Relaxed structures: P-3m1 Ag2BaS2(0001) on R-3m KLuS2(10-14)

4 cells of Ag2BaS2(0001) on 2 of KLuS2(10-14), with [1-100] along [1-210]; the film is strained by +4.2% and −1.7% in the plane and −1.0% along its normal. The learned potential PET-MAD placed the film on the substrate, for up to three pairs of terminations. DFT then relaxed up to 6 Å on each side of the interface, with the rest of the substrate held and the rest of the film rigid, and the same atoms of each slab alone.

The interface (32 Ag, 16 Ba, 14 K, 14 Lu and 60 S atoms), relaxed in r2SCAN+rVV10:
136
Lattice="7.8564 0 0 0 8.5538 0 0 0 60.48" pbc="T T F"
S 1.967 0.157 7.12
S 5.896 0.157 7.12
K 0.007 6.213 7.121
K 3.935 6.213 7.121
Lu 0.001 1.848 7.542
Lu 3.929 1.848 7.542
S 1.968 3.73 7.498
S 5.896 3.73 7.498
S 0.002 1.951 10.117
S 3.93 1.951 10.117
Lu 1.965 3.833 10.183
Lu 5.893 3.833 10.183
K 1.967 8.043 10.177
K 5.895 8.043 10.177
S 0.001 5.646 10.366
S 3.929 5.646 10.366
S 1.964 3.783 12.894
S 5.892 3.783 12.894
K 0 1.338 13.086
K 3.928 1.338 13.086
Lu 0 5.615 13.086
Lu 3.928 5.615 13.086
S 1.964 7.447 13.278
S 5.892 7.447 13.278
S 0 5.587 15.778
S 3.928 5.587 15.778
K 1.964 3.142 15.97
K 5.892 3.142 15.97
Lu 1.964 7.419 15.97
Lu 5.892 7.419 15.97
S 0 0.697 16.162
S 3.928 0.697 16.162
S 1.964 7.391 18.662
S 5.892 7.391 18.662
Lu 0 0.669 18.854
Lu 3.928 0.669 18.854
K 0 4.946 18.854
K 3.928 4.946 18.854
S 1.964 2.501 19.046
S 5.892 2.501 19.046
S 3.932 0.635 21.543
S 7.853 0.641 21.554
Lu 1.967 2.45 21.748
Lu 5.887 2.467 21.726
K 1.949 6.745 21.669
K 5.906 6.746 21.707
S 0.003 4.26 21.934
S 3.926 4.298 21.915
S 5.854 2.5 24.427
S 2.01 2.461 24.474
K 3.903 0.042 24.639
Lu 0.003 4.268 24.599
Lu 3.922 4.41 24.561
S 1.929 6.093 24.594
K 7.815 0.012 24.674
S 5.942 6.12 24.706
Ag 1.744 1.287 27.023
Ag 5.517 3.029 26.951
Ag 1.632 5.515 27.027
Ag 5.65 7.278 27.023
S 0.24 3.361 27.529
S 4.247 0.912 27.723
S 4.176 5.146 27.664
S 0.332 7.636 27.788
Ba 6.805 5.36 29.549
Ba 6.803 1.105 29.566
Ba 2.863 3.16 29.58
Ba 2.889 7.434 29.578
S 1.517 1.036 31.396
S 5.438 3.221 31.39
S 1.512 5.309 31.391
S 5.46 7.491 31.389
Ag 4.075 1.056 32.256
Ag 0.146 3.195 32.256
Ag 4.075 5.333 32.256
Ag 0.146 7.471 32.256
Ag 1.558 1.056 34.018
Ag 5.487 3.194 34.018
Ag 1.558 5.333 34.018
Ag 5.487 7.471 34.018
S 4.158 1.057 34.885
S 0.23 3.196 34.885
S 4.158 5.334 34.885
S 0.23 7.473 34.885
Ba 6.745 1.057 36.704
Ba 2.817 3.195 36.704
Ba 6.745 5.333 36.704
Ba 2.817 7.472 36.704
S 1.477 1.057 38.524
S 5.405 3.196 38.524
S 1.477 5.334 38.524
S 5.405 7.473 38.524
Ag 4.075 1.056 39.39
Ag 0.146 3.195 39.39
Ag 4.075 5.333 39.39
Ag 0.146 7.471 39.39
Ag 1.558 1.056 41.152
Ag 5.487 3.194 41.152
Ag 1.558 5.333 41.152
Ag 5.487 7.471 41.152
S 4.158 1.057 42.019
S 0.23 3.196 42.019
S 4.158 5.334 42.019
S 0.23 7.473 42.019
Ba 6.745 1.057 43.838
Ba 2.817 3.195 43.838
Ba 6.745 5.333 43.838
Ba 2.817 7.472 43.838
S 1.477 1.057 45.658
S 5.405 3.196 45.658
S 1.477 5.334 45.658
S 5.405 7.473 45.658
Ag 4.075 1.056 46.524
Ag 0.146 3.195 46.524
Ag 4.075 5.333 46.524
Ag 0.146 7.471 46.524
Ag 1.558 1.056 48.286
Ag 5.487 3.194 48.286
Ag 1.558 5.333 48.286
Ag 5.487 7.471 48.286
S 4.139 1.056 49.167
S 0.211 3.194 49.167
S 4.139 5.333 49.167
S 0.211 7.471 49.167
Ba 6.709 1.056 50.987
Ba 2.781 3.195 50.987
Ba 6.709 5.333 50.987
Ba 2.781 7.472 50.987
S 1.462 1.057 52.899
S 5.39 3.195 52.899
S 1.462 5.334 52.899
S 5.39 7.472 52.899
Ag 4.032 1.054 53.352
Ag 0.103 3.193 53.352
Ag 4.032 5.331 53.352
Ag 0.103 7.47 53.352

The strained slab of P-3m1 Ag2BaS2(0001) alone (32 Ag, 16 Ba and 32 S atoms), relaxed in r2SCAN+rVV10:
80
Lattice="7.8564 0 0 0 8.5538 0 0 0 40.32" pbc="T T F"
Ag 1.62 1.055 7.082
Ag 5.546 3.197 7.081
Ag 1.627 5.332 7.079
Ag 5.554 7.472 7.081
S 4.197 1.056 7.536
S 0.268 3.196 7.535
S 4.198 5.332 7.533
S 0.269 7.47 7.537
Ba 6.806 1.059 9.448
Ba 2.877 3.196 9.446
Ba 6.806 5.333 9.448
Ba 2.878 7.472 9.445
S 1.516 1.058 11.266
S 5.443 3.196 11.267
S 1.516 5.335 11.266
S 5.444 7.474 11.265
Ag 4.071 1.058 12.145
Ag 0.142 3.197 12.145
Ag 4.071 5.335 12.145
Ag 0.142 7.474 12.145
Ag 1.554 1.058 13.906
Ag 5.483 3.196 13.906
Ag 1.554 5.335 13.906
Ag 5.483 7.473 13.906
S 4.154 1.059 14.774
S 0.226 3.198 14.774
S 4.154 5.336 14.774
S 0.226 7.475 14.774
Ba 6.741 1.059 16.593
Ba 2.813 3.197 16.593
Ba 6.741 5.336 16.593
Ba 2.813 7.474 16.593
S 1.472 1.059 18.413
S 5.401 3.198 18.413
S 1.472 5.336 18.413
S 5.401 7.475 18.413
Ag 4.071 1.058 19.279
Ag 0.142 3.197 19.279
Ag 4.071 5.335 19.279
Ag 0.142 7.474 19.279
Ag 1.554 1.058 21.04
Ag 5.483 3.196 21.04
Ag 1.554 5.335 21.04
Ag 5.483 7.473 21.04
S 4.154 1.059 21.908
S 0.226 3.198 21.908
S 4.154 5.336 21.908
S 0.226 7.475 21.908
Ba 6.741 1.059 23.727
Ba 2.813 3.197 23.727
Ba 6.741 5.336 23.727
Ba 2.813 7.474 23.727
S 1.472 1.059 25.547
S 5.401 3.198 25.547
S 1.472 5.336 25.547
S 5.401 7.475 25.547
Ag 4.071 1.058 26.413
Ag 0.142 3.197 26.413
Ag 4.071 5.335 26.413
Ag 0.142 7.474 26.413
Ag 1.554 1.058 28.174
Ag 5.483 3.196 28.174
Ag 1.554 5.335 28.174
Ag 5.483 7.473 28.174
S 4.135 1.058 29.056
S 0.207 3.196 29.056
S 4.135 5.335 29.056
S 0.207 7.473 29.056
Ba 6.705 1.059 30.875
Ba 2.777 3.197 30.875
Ba 6.705 5.336 30.875
Ba 2.777 7.474 30.875
S 1.458 1.059 32.788
S 5.386 3.197 32.788
S 1.458 5.336 32.788
S 5.386 7.474 32.788
Ag 4.027 1.057 33.241
Ag 0.099 3.195 33.241
Ag 4.027 5.333 33.241
Ag 0.099 7.472 33.241
